Relaxed structures: amorphous SiO2/HfO2 with an oxide layer of 75% W and 25% Te

Each slab has the added oxide between SiO2 below and HfO2 above. Learned potentials melted, quenched and relaxed it. DFT then relaxed only its middle, for up to 12 steps.

A slab (Hf24O118Si24Te2W6), relaxed in r2SCAN:
174
Lattice="10.5 0 0 0 10.5 0 0 0 31" pbc="T T F"
O 0.204 5.249 5.431
O 2.096 7.242 5.565
O 9.776 2.42 5.686
O 7.091 1.838 5.832
O 10 7.893 5.787
O 7.37 8.236 5.77
O 4.869 7.239 5.901
O 8.949 10.359 5.895
Si 0.604 6.722 6.052
Si 8.625 1.405 6.318
Si 10.411 3.842 6.268
O 4.255 3.054 6.436
Si 3.409 7.758 6.409
Si 8.78 8.806 6.368
O 3.461 9.398 6.434
Si 6.324 7.329 6.622
Si 5.748 2.313 6.719
O 7.015 5.874 6.811
O 1.421 3.504 6.851
O 5.224 0.851 7.24
O 9.135 4.276 7.181
O 2.651 1.291 7.427
Si 2.862 2.906 7.358
Si 3.783 0.12 7.465
O 6.499 3.457 7.591
Si 7.624 4.631 7.635
O 0.657 6.54 7.669
O 3.221 7.095 7.887
O 8.755 1.414 7.961
O 8.639 8.682 8.017
O 6.136 8.044 8.086
Si 1.826 6.92 8.711
O 3.176 3.6 8.816
O 3.758 9.966 8.926
Si 7.291 8.768 8.976
O 7.843 4.937 9.199
O 7.026 10.352 9.224
O 1.574 8.451 9.284
Si 8.225 0.977 9.414
O 5.587 3.347 10.031
O 1.97 5.991 9.994
Si 2.858 9.181 9.987
O 7.865 2.362 10.137
Si 4.059 3.817 10.188
O 9.396 0.329 10.337
Si 7.144 3.802 10.253
O 7.426 8.002 10.39
O 4.325 5.365 10.627
O 3.766 7.964 10.584
Si 3.229 6.481 10.932
O 2.393 10.191 11.133
O 3.26 3.092 11.4
O 7.34 4.314 11.767
Si 8.03 7.84 11.884
Si 9.475 10.435 11.905
O 8.692 6.401 12.137
O 9.255 8.857 12.068
O 2.681 6.537 12.416
O 0.355 0.297 12.617
O 8.257 0.673 12.695
Si 1.927 10.414 12.663
O 4.91 9.903 12.949
Si 3.013 2.837 12.983
O 6.883 8.114 13.028
O 2.617 1.281 13.206
W 8.459 4.864 13.223
O 2.166 9.002 13.47
O 8.579 3.029 13.634
O 1.954 3.922 13.583
Si 2.714 7.485 13.723
O 4.399 3.064 13.791
O 10.181 5.124 13.952
O 4.287 7.583 14.171
W 5.614 8.926 14.152
W 7.831 1.426 14.358
O 7.383 5.397 14.403
Si 1.205 5.024 14.526
O 1.827 6.529 14.684
O 6.782 10.429 14.686
O 6.532 2.517 15.123
Si 4.99 3.02 15.284
O 9.077 1.159 15.525
O 4.373 9.687 15.601
O 1.79 0.386 15.717
O 6.588 8.072 15.861
O 1.225 4.467 16.048
O 4.893 4.458 16.01
O 9.397 8.231 15.978
O 4.224 1.918 16.233
W 3.303 0.295 16.496
W 8.019 8.08 16.971
O 10.213 3.13 17.642
Te 9.381 1.389 17.835
W 1.23 4.215 17.902
O 3.088 5.47 17.934
O 7.776 2.246 18.048
Te 4.741 4.486 17.988
O 8.296 6.675 18.063
O 8.019 9.544 18.087
O 2.971 10.021 18.052
O 2.449 2.884 18.174
O 5.774 5.97 18.38
O 0.856 5.793 18.654
O 9.114 0.987 19.792
O 3.842 7.929 19.806
O 0.88 3.736 19.883
O 8.752 4.332 19.911
Hf 7.433 5.909 19.855
O 1.266 0.803 19.962
O 6.521 0.845 20.048
O 3.797 0.931 20.008
O 6.269 4.117 20.026
Hf 2.611 6.348 19.991
O 6.745 7.928 20.039
O 1.31 8.027 19.97
O 3.504 4.373 20.141
Hf 2.649 9.673 20.189
Hf 7.66 9.71 20.187
Hf 7.698 2.612 20.298
Hf 2.551 2.509 20.36
O 9.206 6.414 21.097
O 9.316 9.466 21.282
Hf 10.222 4.429 21.353
Hf 5.19 7.863 21.445
Hf 5.13 0.878 21.544
Hf 10.476 0.865 21.475
Hf 0.051 7.833 21.502
Hf 4.985 4.398 21.584
O 9.243 2.603 21.688
O 3.953 6.234 21.654
O 4.033 9.582 21.705
O 1.231 6.016 21.759
O 6.492 6.031 21.821
O 3.996 2.602 21.858
O 1.294 2.485 21.993
O 6.533 2.551 21.996
O 6.558 9.619 21.956
O 1.311 9.652 21.961
O 0.133 0.832 23.605
O 5.382 0.831 23.606
O 0.133 4.33 23.602
O 5.382 4.332 23.607
O 0.132 7.837 23.604
O 5.383 7.83 23.604
O 2.661 0.836 23.799
O 7.911 0.829 23.804
O 2.661 4.334 23.801
O 7.909 4.328 23.801
O 2.66 7.836 23.796
O 7.91 7.832 23.802
Hf 1.547 2.584 24.087
Hf 6.795 2.578 24.091
Hf 1.546 6.086 24.084
Hf 6.796 6.08 24.089
Hf 1.544 9.586 24.085
Hf 6.796 9.581 24.09
Hf 4.13 0.832 25.191
Hf 9.384 0.83 25.192
Hf 4.132 4.333 25.192
Hf 9.383 4.33 25.188
Hf 4.13 7.834 25.188
Hf 9.383 7.833 25.19
O 0.178 2.584 25.561
O 2.985 2.585 25.616
O 5.427 2.581 25.564
O 8.236 2.581 25.618
O 0.179 6.085 25.558
O 2.986 6.086 25.611
O 5.429 6.085 25.564
O 8.238 6.08 25.613
O 0.174 9.586 25.56
O 2.98 9.585 25.615
O 5.421 9.581 25.558
O 8.232 9.582 25.623

A slab (Hf24O118Si24Te2W6), relaxed in r2SCAN:
174
Lattice="10.5 0 0 0 10.5 0 0 0 31" pbc="T T F"
O 7.592 0.254 5.475
O 5.003 0.852 5.466
O 8.409 8.034 5.481
O 10.147 10.115 5.701
O 2.281 0.068 5.752
O 4.732 4.597 5.915
O 7.334 5.437 5.853
O 6.743 2.852 6.021
Si 8.635 9.6 6.003
Si 6.46 1.243 6.136
O 3.147 2.494 6.219
O 2.041 4.934 6.189
Si 3.574 0.929 6.264
O 9.927 5.965 6.286
Si 8.407 6.592 6.311
Si 6.264 4.363 6.471
Si 3.355 4.049 6.604
Si 0.918 10.482 6.65
Si 0.693 5.272 7.057
O 0.814 1.424 7.372
O 8.428 9.501 7.612
O 3.861 0.274 7.74
O 6.341 0.931 7.728
O 0.218 3.897 7.721
O 7.872 6.981 7.803
O 5.873 8.886 7.919
O 0.94 9.397 7.854
O 6.105 4.55 8.102
O 3.555 4.084 8.229
O 1.153 6.205 8.284
Si 7.405 8.448 8.308
Si 5.293 10.36 8.38
Si 0.314 2.493 8.463
O 9.287 2.164 8.856
Si 4.897 4.13 9.143
Si 0.857 9.682 9.452
O 1.213 2.441 9.83
O 2.158 0.05 9.925
O 5.284 2.785 9.94
Si 0.971 6.63 9.88
O 7.521 8.381 9.891
O 0.739 8.211 10.044
O 5.23 10.323 9.975
O 10.062 10.498 10.002
Si 9.078 1.27 10.213
O 4.638 5.34 10.155
O 7.6 0.729 10.539
O 10.168 5.894 10.515
Si 1.984 1.399 10.837
O 2.133 6.38 11.021
Si 6.261 0.105 11.194
O 3.231 2.267 11.402
Si 7.226 7.885 11.392
O 9.518 2.223 11.46
Si 4.819 2.567 11.497
O 6.456 6.473 11.508
Si 5.168 5.513 11.666
Si 9.41 6.046 11.944
O 8.633 7.467 12.033
O 6.541 9.228 12.037
O 5.46 1.199 12.087
O 8.612 4.649 12.11
O 1.347 0.746 12.222
O 5.211 3.97 12.247
O 2.849 8.695 12.186
Si 2.76 7.061 12.378
Si 8.854 3.132 12.62
O 4.212 6.407 12.562
O 7.45 2.386 13.033
O 10.334 6.238 13.247
Te 2.371 10.102 13.441
O 2.163 6.748 13.845
O 9.465 3.014 14.118
O 1.021 9.236 14.258
W 7.86 2.032 14.858
O 7.012 5.118 14.863
W 0.546 6.771 14.866
O 8.333 0.33 15.06
O 6.198 2.149 15.361
O 9.788 7.908 15.508
O 0.231 5.308 15.656
O 4.199 9.625 15.758
O 7.047 7.697 15.917
W 6.792 5.938 16.333
O 4.87 6.254 16.494
O 2.05 6.855 16.458
Hf 8.396 9.149 16.464
O 0.823 2.359 16.601
O 8.402 2.802 16.552
O 8.436 5.891 17.166
O 6.553 10.007 17.175
W 4.785 9.796 17.36
W 3.341 6.357 17.532
O 6.345 4.437 17.628
W 10.015 2.43 17.671
O 9.275 0.732 17.803
O 4.08 0.852 17.899
Te 6.488 2.603 17.935
O 3.358 4.623 17.898
O 4.023 8.154 18.028
O 8.863 8.33 18.057
O 9.712 4.173 18.347
Si 9.152 5.644 18.636
O 10.385 6.49 19.295
O 0.205 2.148 19.402
O 7.768 2.455 19.429
O 2.619 6.465 19.436
O 5.271 2.826 19.474
O 5.167 9.728 19.642
O 5.086 6.25 19.736
O 7.969 6.152 19.675
O 10.4 9.72 19.823
O 2.771 2.742 19.939
O 2.688 9.76 19.877
O 7.861 9.778 19.93
Hf 3.917 4.493 20.036
Hf 9.198 0.814 20.092
Hf 3.848 0.981 20.075
Hf 9.155 8.107 20.053
Hf 3.974 8.048 20.197
O 0.213 4.445 21.216
Hf 1.162 6.169 21.152
Hf 1.197 2.73 21.255
Hf 6.657 2.817 21.303
Hf 6.604 6.148 21.252
Hf 1.27 9.715 21.31
Hf 6.465 9.775 21.311
O 5.364 1.074 21.41
O 5.347 4.407 21.449
O 0.132 7.886 21.491
O 0.084 1.007 21.6
O 2.701 4.707 21.634
O 5.416 8.003 21.564
O 2.623 0.951 21.746
O 7.9 1.086 21.727
O 2.638 7.929 21.713
O 7.883 7.906 21.695
O 7.803 4.448 21.756
O 1.485 2.735 23.377
O 6.734 2.738 23.388
O 1.482 6.239 23.381
O 6.73 6.241 23.394
O 1.481 9.73 23.377
O 6.728 9.734 23.39
O 4.014 2.734 23.578
O 9.261 2.736 23.582
O 4.012 6.234 23.575
O 9.258 6.236 23.582
O 4.01 9.732 23.583
O 9.257 9.732 23.586
Hf 2.9 0.983 23.86
Hf 8.149 0.984 23.872
Hf 2.898 4.484 23.86
Hf 8.146 4.485 23.875
Hf 2.895 7.982 23.863
Hf 8.143 7.984 23.877
Hf 0.239 2.732 24.965
Hf 5.484 2.733 24.972
Hf 0.233 6.233 24.968
Hf 5.478 6.233 24.975
Hf 0.237 9.73 24.967
Hf 5.482 9.732 24.975
O 1.532 0.981 25.331
O 6.779 0.986 25.343
O 1.532 4.479 25.334
O 6.778 4.481 25.349
O 1.532 7.986 25.341
O 4.337 0.985 25.394
O 9.592 0.984 25.395
O 4.335 4.486 25.392
O 9.591 4.486 25.396
O 4.335 7.98 25.394
O 6.778 7.988 25.355
O 9.589 7.981 25.399

A slab (Hf24O118Si24Te2W6), relaxed in r2SCAN:
174
Lattice="10.5 0 0 0 10.5 0 0 0 31" pbc="T T F"
O 1.678 7.81 5.348
O 2.26 10.498 5.581
O 1.025 2.388 5.791
O 1.518 5.007 5.846
O 9.948 6.637 5.813
O 4.038 8.484 6
O 7.526 5.428 6.119
Si 1.042 6.544 6.13
Si 2.509 8.99 6.106
O 3.497 2.172 6.446
Si 2.102 1.363 6.456
O 5.747 3.474 6.521
O 9.637 4.157 6.539
O 5.216 6.1 6.481
O 5.687 0.768 6.606
Si 0.705 3.779 6.566
Si 9.001 5.64 6.668
Si 6.244 4.941 6.967
Si 4.938 7.596 7.009
Si 4.978 2.168 7.061
O 6.199 8.6 7.281
O 1.365 6.654 7.729
O 2.074 9.091 7.659
Si 6.011 10.142 7.747
O 1.629 1.094 8.005
O 0.963 3.523 8.168
O 8.922 6.267 8.16
O 7.383 0.137 8.415
O 4.189 7.248 8.377
O 9.574 1.588 8.464
O 6.573 4.87 8.574
O 4.911 2.234 8.704
Si 1.471 7.997 8.654
Si 0.591 2.062 8.808
O 4.709 10.22 8.773
O 10.448 8.305 9.081
Si 8.236 1.189 9.283
O 7.506 2.588 9.428
Si 9.475 7.054 9.464
Si 4.62 1.02 9.744
Si 7.008 4.019 9.877
Si 3.856 7.294 9.961
O 2.336 7.831 9.997
O 0.644 2.131 10.424
O 3.963 5.762 10.413
O 10.31 5.949 10.352
O 8.302 7.658 10.43
O 3.297 1.266 10.647
O 8.6 0.459 10.652
O 5.805 0.83 10.826
O 5.703 3.782 10.78
O 8.114 4.688 10.832
O 4.72 8.132 11.039
Si 4.523 4.652 11.391
Si 9.489 5.194 11.539
O 3.282 3.707 11.718
Si 3.218 2.135 12.042
Si 0.351 2.372 12.004
Si 8.261 7.755 12.073
O 10.283 3.911 12.171
Si 8.632 0.321 12.251
Si 5.735 0.749 12.445
O 9.074 6.409 12.58
O 6.739 7.644 12.618
Si 5.239 8.257 12.583
O 8.818 9.225 12.55
O 9.842 1.303 12.706
O 1.767 2.007 12.744
O 5.177 5.262 12.758
O 7.272 0.966 12.907
O 4.537 1.751 12.928
O 5.26 9.813 12.954
O 1.523 8.273 13.113
O 4.297 7.605 13.739
O 2.73 5.699 13.924
W 4.484 5.475 14.461
W 2.258 7.58 14.48
O 4.496 3.866 15.035
O 6.077 6.053 15.44
O 8.16 10.184 15.371
O 0.865 6.992 15.452
O 2.586 9.036 15.596
O 8.594 7.433 15.728
O 3.587 6.477 16.037
Te 1.232 10.476 16.15
O 10.054 1.465 16.347
O 6.904 2.064 16.415
W 8.362 0.875 16.569
W 7.072 7.125 16.605
O 6.343 8.639 16.805
O 0.11 9.15 16.874
O 10.19 5.025 16.995
Hf 10.206 7.202 17.167
O 3.402 4.181 17.398
Te 5.744 3.039 17.627
O 1.863 0.43 17.816
W 3.432 5.854 17.763
O 8.159 6.633 18.042
O 4.542 1.741 18.129
O 1.717 6.535 18.072
O 5.136 6.474 18.137
O 8.248 0.138 18.167
O 8.84 2.801 18.392
W 10.188 3.955 18.418
O 1.146 2.987 18.683
O 6.517 2.691 19.341
O 10.251 7.51 19.319
Hf 1.712 1.208 19.706
O 10.027 5.036 19.812
O 3.405 5.389 19.765
O 3.388 0.087 19.925
O 10.256 0.614 19.996
Hf 8.299 1.406 20.022
O 6.742 5.451 19.986
O 3.281 7.851 20.04
O 6.783 7.995 20.001
O 6.579 0.323 20.161
Hf 1.541 6.806 20.237
Hf 8.432 6.767 20.22
Hf 4.871 1.528 20.314
Hf 5.134 6.847 20.298
O 2.914 2.584 20.569
O 8.348 2.932 21.212
O 8.723 8.396 21.448
O 5.163 3.123 21.542
Hf 6.945 4.223 21.536
Hf 3.382 4.29 21.535
O 1.306 8.365 21.476
Hf 3.265 9.37 21.518
Hf 6.804 9.388 21.53
Hf 10.264 9.719 21.551
O 1.571 0.371 21.829
O 1.758 5.579 21.814
O 5.045 8.324 21.76
O 8.48 0.342 21.907
O 4.95 5.633 21.947
O 4.884 0.339 21.995
O 8.315 5.756 21.962
O 3.255 4.458 23.619
O 6.758 4.458 23.62
O 10.258 4.46 23.622
O 3.257 9.708 23.608
O 6.754 9.711 23.608
O 10.258 9.714 23.606
O 3.256 1.734 23.803
O 6.757 1.735 23.806
O 10.257 1.739 23.804
O 3.257 6.982 23.814
O 6.758 6.983 23.812
O 10.257 6.985 23.802
Hf 1.506 0.62 24.09
Hf 5.005 0.619 24.088
Hf 8.507 0.621 24.089
Hf 1.506 5.868 24.103
Hf 5.007 5.868 24.104
Hf 8.508 5.867 24.104
Hf 3.257 3.2 25.198
Hf 6.757 3.2 25.2
Hf 10.257 3.201 25.202
Hf 3.257 8.457 25.195
Hf 6.758 8.457 25.195
Hf 10.258 8.455 25.189
O 1.507 2.051 25.621
O 5.005 2.052 25.619
O 8.507 2.052 25.623
O 1.508 4.494 25.575
O 5.005 4.494 25.573
O 8.506 4.494 25.576
O 1.502 7.306 25.624
O 5.007 7.307 25.627
O 8.511 7.308 25.624
O 1.506 9.746 25.561
O 5.005 9.748 25.562
O 8.503 9.747 25.558

A slab (Hf24O118Si24Te2W6), relaxed in r2SCAN:
174
Lattice="10.5 0 0 0 10.5 0 0 0 31" pbc="T T F"
O 0.426 2.668 5.387
O 3.056 2.138 5.509
O 5.72 2.302 5.452
O 8.345 2.953 5.54
O 6.562 4.777 6.018
Si 6.883 3.196 6.147
Si 9.728 3.36 6.248
Si 4.426 1.811 6.3
Si 1.737 2.535 6.343
O 4.343 6.039 6.342
O 10.031 4.957 6.373
O 3.531 8.483 6.42
O 1.696 6.511 6.521
O 4.562 0.267 6.677
Si 3.181 6.99 6.922
O 1.871 3.975 7.112
Si 5.746 5.693 7.067
Si 0.891 5.282 7.213
O 1.403 1.349 7.419
Si 4.098 9.515 7.543
O 6.633 6.939 7.555
O 4.299 2.592 7.723
O 6.863 2.815 7.742
O 9.836 2.84 7.802
O 9.449 0.381 8.277
Si 0.095 1.511 8.375
O 5.412 4.876 8.428
O 5.341 8.984 8.432
Si 5.512 3.273 8.542
O 3.284 7.019 8.557
O 7.892 8.933 8.604
O 2.936 9.624 8.695
O 0.522 5.616 8.751
Si 6.588 8.017 8.759
Si 8.618 10.122 9.427
Si 2.786 8.258 9.555
O 0.583 1.677 9.884
O 1.242 7.887 9.896
O 7.581 0.666 10.135
O 5.365 2.815 10.054
O 6.243 7.176 10.116
Si 1.007 6.289 10.152
O 9.491 9.534 10.673
O 2.399 5.832 10.888
O 3.636 8.516 10.918
O 8.107 5.546 10.954
O 9.678 3.373 11.275
O 10.471 5.945 11.325
Si 6.686 6.149 11.332
Si 0.306 2.207 11.376
Si 6.945 0.583 11.637
Si 5.502 3.219 11.608
O 5.803 9.927 11.567
O 5.866 4.8 11.685
Si 9.344 4.886 11.759
O 1.663 2.783 11.966
O 6.527 2.064 12.151
Si 9.561 10.058 12.225
O 10.405 0.937 12.29
W 4.955 8.352 12.252
O 4.166 3.032 12.446
Si 2.607 6.17 12.489
O 6.547 7.31 12.515
O 4.132 6.681 12.614
O 8.046 10.47 12.669
Si 2.71 3.281 13.076
O 1.675 7.353 13.056
O 10.123 8.95 13.222
O 2.391 4.835 13.338
O 9.062 4.848 13.323
O 4.523 9.094 13.723
Si 0.544 7.905 14.078
O 2.596 2.495 14.454
O 10.176 6.732 14.719
W 9.013 5.179 15.226
O 1.306 8.831 15.211
O 8.152 3.514 15.415
Te 6.82 9.152 15.616
O 7.699 6.157 15.707
O 6.902 0.499 15.946
Te 2.385 1.234 15.9
O 3.483 4.784 15.932
O 0.735 1.973 16.315
O 10.148 4.808 16.604
O 5.359 8.607 16.627
Hf 7.339 2.322 16.839
O 8.153 8.603 16.832
Si 1.573 8.709 16.816
O 5.661 3.424 16.973
O 2.726 7.63 17.124
O 3.292 2.272 17.189
W 3.992 4.114 17.4
O 0.169 8.175 17.439
O 1.934 10.16 17.516
Hf 0.248 3.223 17.84
O 9.053 0.308 17.96
O 8.818 2.885 17.95
O 4.934 5.746 18.012
Hf 4.338 7.73 18.177
O 2.129 4.465 18.279
W 9.291 9.144 18.264
O 6.281 1.394 18.536
O 7.637 5.841 19.098
O 5.667 9.223 19.139
O 0.848 1.816 19.297
O 4.286 3.69 19.526
O 8.215 8.449 19.504
O 3.202 8.853 19.574
O 10.405 4.193 19.745
O 0.21 9.444 19.679
Hf 1.952 0.121 19.846
W 5.657 0.387 19.827
O 3.853 0.963 19.823
O 3.596 6.367 19.901
Hf 5.623 5.186 20.047
O 10.401 6.563 20.02
Hf 1.741 5.5 20.067
O 7.299 3.868 20.29
W 8.815 5.34 20.321
O 7.276 0.213 20.706
O 5.693 7.058 20.919
Hf 0.353 2.659 21.215
Hf 3.788 2.731 21.259
Hf 3.666 7.936 21.31
Hf 0.21 8.214 21.331
Hf 7.143 8.534 21.271
O 5.553 1.721 21.405
O 9.325 1.51 21.473
O 2.042 1.562 21.478
Hf 7.547 2.287 21.524
O 2.006 4.159 21.547
O 8.374 6.597 21.499
O 1.86 6.935 21.574
O 1.896 9.455 21.688
O 9.093 4.1 21.836
O 5.145 4.347 21.819
O 5.288 9.437 21.755
O 9.002 9.167 21.893
O 0.197 3.009 23.438
O 3.699 3.009 23.435
O 7.206 3.007 23.439
O 0.196 8.26 23.428
O 3.698 8.261 23.428
O 7.202 8.256 23.43
O 0.196 0.287 23.622
O 3.7 0.287 23.624
O 7.199 0.284 23.62
O 0.194 5.534 23.63
O 3.696 5.533 23.632
O 7.199 5.533 23.631
Hf 1.944 4.42 23.921
Hf 5.447 4.421 23.922
Hf 8.947 4.416 23.925
Hf 1.946 9.673 23.908
Hf 5.448 9.67 23.912
Hf 8.947 9.666 23.908
Hf 7.2 1.749 25.017
Hf 0.196 1.752 25.018
Hf 3.699 1.756 25.017
Hf 0.195 7.008 25.014
Hf 3.695 7.009 25.015
Hf 7.197 7.006 25.017
O 1.947 0.605 25.437
O 5.452 0.605 25.44
O 8.946 0.6 25.438
O 1.949 3.046 25.392
O 5.446 3.047 25.392
O 8.948 3.044 25.4
O 1.944 5.859 25.445
O 5.447 5.861 25.444
O 8.945 5.857 25.448
O 1.944 8.3 25.381
O 5.443 8.301 25.387
O 8.947 8.299 25.386

A slab (Hf24O118Si24Te2W6), relaxed in r2SCAN:
174
Lattice="10.5 0 0 0 10.5 0 0 0 31" pbc="T T F"
O 8.34 2.939 5.33
O 9.342 5.638 5.569
O 2.795 9.296 5.76
O 4.373 0.968 5.918
O 0.444 3.66 5.928
O 0.24 7.899 5.893
Si 9.357 4.074 6.016
O 2.63 5.498 6.034
O 7.881 7.636 6.29
O 5.598 9.187 6.34
Si 9.432 7.019 6.437
O 2.979 3.093 6.535
O 5.832 3.13 6.458
Si 4.148 9.952 6.465
O 5.072 6.774 6.627
Si 1.552 8.604 6.633
Si 7.42 2.819 6.738
Si 1.805 4.212 6.66
Si 4.413 2.364 6.766
Si 6.339 7.835 6.904
Si 3.541 6.37 7.082
O 8.438 3.956 7.414
O 2.469 7.542 7.497
O 0.802 9.751 7.496
O 7.462 1.465 7.671
O 9.897 6.681 7.977
O 1.189 4.68 8.116
O 3.784 10.035 8.058
O 4.423 2.023 8.354
O 3.766 5.393 8.357
O 6.7 7.83 8.482
Si 0.62 0.262 8.735
O 9.77 1.144 8.722
O 1.883 1.278 8.736
Si 3.447 0.871 8.919
Si 0.252 5.694 8.977
Si 8.202 1.289 9.126
O 6.007 4.292 9.58
Si 4.597 5.127 9.711
O 9.599 4.912 9.812
Si 6.354 7.522 10.043
O 0.72 9.833 10.042
O 8.009 10.399 9.99
O 7.729 2.418 10.149
O 1.045 6.578 10.094
O 5.048 6.586 10.239
O 3.759 0.613 10.46
O 7.694 6.748 10.53
O 3.676 4.292 10.745
Si 6.783 3.538 10.81
O 5.933 8.819 10.935
Si 8.734 5.598 10.997
Si 0.633 9.896 11.648
Si 8.304 10.178 11.584
O 7.796 4.474 11.661
Si 0.811 6.811 11.702
O 5.681 3.059 11.883
O 9.772 0.247 11.992
Si 3.34 0.708 12.019
Si 4.153 3.574 12.142
O 9.829 6.173 12.059
O 0.696 8.366 12.126
O 8.454 8.617 12.073
O 1.856 0.181 12.305
O 6.997 0.214 12.381
Si 5.816 9.567 12.39
O 3.316 2.244 12.485
O 2.033 6.173 12.492
O 4.415 10.249 12.75
O 3.978 4.631 13.327
O 6.156 8.466 13.552
Te 7.929 7.76 13.711
Si 2.769 5.611 13.847
O 1.636 4.813 14.659
O 3.423 6.795 14.704
O 8.629 9.002 14.836
O 9.914 3.914 15.199
Te 9.688 2.052 15.265
O 10.143 6.8 15.465
O 0.874 1.604 15.904
W 0.422 5.346 16.113
O 2.208 9.003 16.436
Hf 3.337 7.427 16.552
O 5.18 8.269 16.66
O 8.631 2.069 16.776
Hf 9.215 8.313 16.846
O 1.921 5.931 16.935
O 7.797 6.895 17.174
Hf 1.437 0.142 17.308
O 9.859 10.244 17.297
O 3.411 0.932 17.476
O 4.62 3.466 17.512
O 9.975 4.921 17.59
O 7.458 9.31 17.692
O 6.294 1.249 17.857
O 4.728 6.242 17.869
O 0.019 7.719 18.065
W 6.23 8.015 18.18
Hf 8.271 0.708 18.291
W 4.676 1.764 18.398
O 6.839 4.435 18.739
W 5.118 4.777 18.915
Hf 8.547 5.686 18.942
O 1.05 1.442 18.977
O 1.635 9.64 19.013
O 5.19 8.805 19.397
O 6.986 6.941 19.484
O 8.581 1.923 19.711
O 4.31 3.191 19.764
O 2.597 6.893 19.841
O 4.735 0.88 20.016
Hf 0.958 7.967 19.954
O 8.251 9.757 20.031
O 9.796 6.738 20.119
W 1.283 0.521 20.537
O 4.697 5.493 20.475
O 8.726 4.585 20.605
O 0.029 9.725 20.999
O 2.604 9.85 21.145
O 2.5 1.882 21.288
Hf 8.477 2.696 21.5
O 1.296 4.735 21.471
Hf 4.524 9.394 21.452
O 0.136 1.744 21.553
O 6.53 2.766 21.579
Hf 4.63 2.4 21.712
Hf 2.938 6.088 21.672
W 8.29 9.428 21.785
Hf 10.041 5.875 21.889
O 1.135 7.164 21.911
O 6.537 9.169 21.855
O 8.618 0.598 22.419
O 4.02 7.69 22.386
O 9.02 7.799 22.41
Hf 1.375 3.037 22.472
O 3.623 4.046 22.491
O 4.505 0.593 22.563
O 9.766 3.952 22.659
O 2.62 2.417 24.167
O 7.872 2.416 24.157
O 2.622 5.915 24.169
O 7.873 5.916 24.157
O 2.62 9.418 24.168
O 7.871 9.417 24.158
O 5.146 2.412 24.363
O 10.399 2.413 24.358
O 5.146 5.911 24.361
O 10.4 5.913 24.356
O 5.146 9.412 24.363
O 10.398 9.412 24.359
Hf 9.285 0.662 24.643
Hf 9.285 4.163 24.642
Hf 9.286 7.662 24.642
Hf 4.033 0.662 24.655
Hf 4.033 4.162 24.654
Hf 4.034 7.662 24.653
Hf 6.622 2.411 25.744
Hf 1.368 5.911 25.75
Hf 6.622 5.911 25.744
Hf 6.622 9.411 25.745
Hf 1.368 2.412 25.75
Hf 1.368 9.411 25.751
O 2.662 0.665 26.127
O 7.915 0.664 26.115
O 2.662 4.162 26.126
O 7.915 4.164 26.113
O 2.663 7.664 26.124
O 7.914 7.663 26.112
O 0.222 0.662 26.171
O 5.475 0.661 26.176
O 0.221 4.163 26.172
O 5.475 4.162 26.175
O 0.221 7.661 26.172
O 5.475 7.661 26.175
